Relaxed structures: Mg2TaN3

In Mg2TaN3, a fraction x of the Ta atoms was replaced by Nb. Every composition used one cell of 12 atoms with 2 of these sites, and the atoms and the lattice relaxed.

Mg4TaNbN6 (C2), relaxed in PBEsol (our DFT code):
{"group": "C2", "cell": {"a": 5.34, "b": 9.236, "c": 5.337, "beta": 109.62}, "sites": [["Mg", "2a", 0, 0.0006, 0], ["Mg", "2a", 0, 0.3364, 0], ["Mg", "2a", 0, 0.6626, 0], ["Mg", "2b", 0, 0.5003, 0.5], ["N", "4c", 0.2316, 0.9992, 0.7379], ["N", "4c", 0.2478, 0.8261, 0.2669], ["N", "4c", 0.2487, 0.1739, 0.2667], ["Nb", "2b", 0, 0.1688, 0.5], ["Ta", "2b", 0, 0.8327, 0.5]]}

Mg4TaNbN6 (C2), relaxed in r2SCAN+D3(BJ)-ATM (our DFT code):
{"group": "C2", "cell": {"a": 5.339, "b": 9.234, "c": 5.333, "beta": 109.65}, "sites": [["Mg", "2a", 0, 0.0006, 0], ["Mg", "2a", 0, 0.3366, 0], ["Mg", "2a", 0, 0.6624, 0], ["Mg", "2b", 0, 0.5004, 0.5], ["N", "4c", 0.2321, 0.999, 0.7387], ["N", "4c", 0.2476, 0.8262, 0.2665], ["N", "4c", 0.2488, 0.1739, 0.2662], ["Nb", "2b", 0, 0.169, 0.5], ["Ta", "2b", 0, 0.8328, 0.5]]}

Mg4TaNbN6 (C2), relaxed in optB88-vdW (CP2K):
{"group": "C2", "cell": {"a": 5.39, "b": 9.322, "c": 5.386, "beta": 109.63}, "sites": [["Mg", "2a", 0, 0.0014, 0], ["Mg", "2a", 0, 0.3355, 0], ["Mg", "2a", 0, 0.6612, 0], ["Mg", "2b", 0, 0.5021, 0.5], ["N", "4c", 0.2311, 0.9977, 0.7376], ["N", "4c", 0.2466, 0.8258, 0.268], ["N", "4c", 0.2499, 0.1743, 0.2671], ["Nb", "2b", 0, 0.1703, 0.5], ["Ta", "2b", 0, 0.8339, 0.5]]}

Mg2NbN3 (C2/m), unstable to distortion according to a learned potential, relaxed in r2SCAN (our DFT code):
{"group": "C2/m", "cell": {"a": 5.356, "b": 9.261, "c": 5.347, "beta": 109.67}, "sites": [["Mg", "2a", 0, 0, 0], ["Mg", "2d", 0, 0.5, 0.5], ["Mg", "4g", 0, 0.3368, 0], ["N", "4i", 0.2322, 0, 0.7389], ["N", "8j", 0.2484, 0.1738, 0.2666], ["Nb", "4h", 0, 0.1682, 0.5]]}

Mg2NbN3 (C2/m), unstable to distortion according to a learned potential, relaxed in PBEsol (our DFT code):
{"group": "C2/m", "cell": {"a": 5.34, "b": 9.237, "c": 5.333, "beta": 109.64}, "sites": [["Mg", "2a", 0, 0, 0], ["Mg", "2d", 0, 0.5, 0.5], ["Mg", "4g", 0, 0.3367, 0], ["N", "4i", 0.2322, 0, 0.7382], ["N", "8j", 0.2485, 0.1737, 0.2666], ["Nb", "4h", 0, 0.1681, 0.5]]}

Mg2NbN3 (C2/m), unstable to distortion according to a learned potential, relaxed in r2SCAN+D3(BJ)-ATM (our DFT code):
{"group": "C2/m", "cell": {"a": 5.343, "b": 9.239, "c": 5.33, "beta": 109.67}, "sites": [["Mg", "2a", 0, 0, 0], ["Mg", "2d", 0, 0.5, 0.5], ["Mg", "4g", 0, 0.3369, 0], ["N", "4i", 0.2328, 0, 0.7392], ["N", "8j", 0.2484, 0.1736, 0.2661], ["Nb", "4h", 0, 0.1681, 0.5]]}
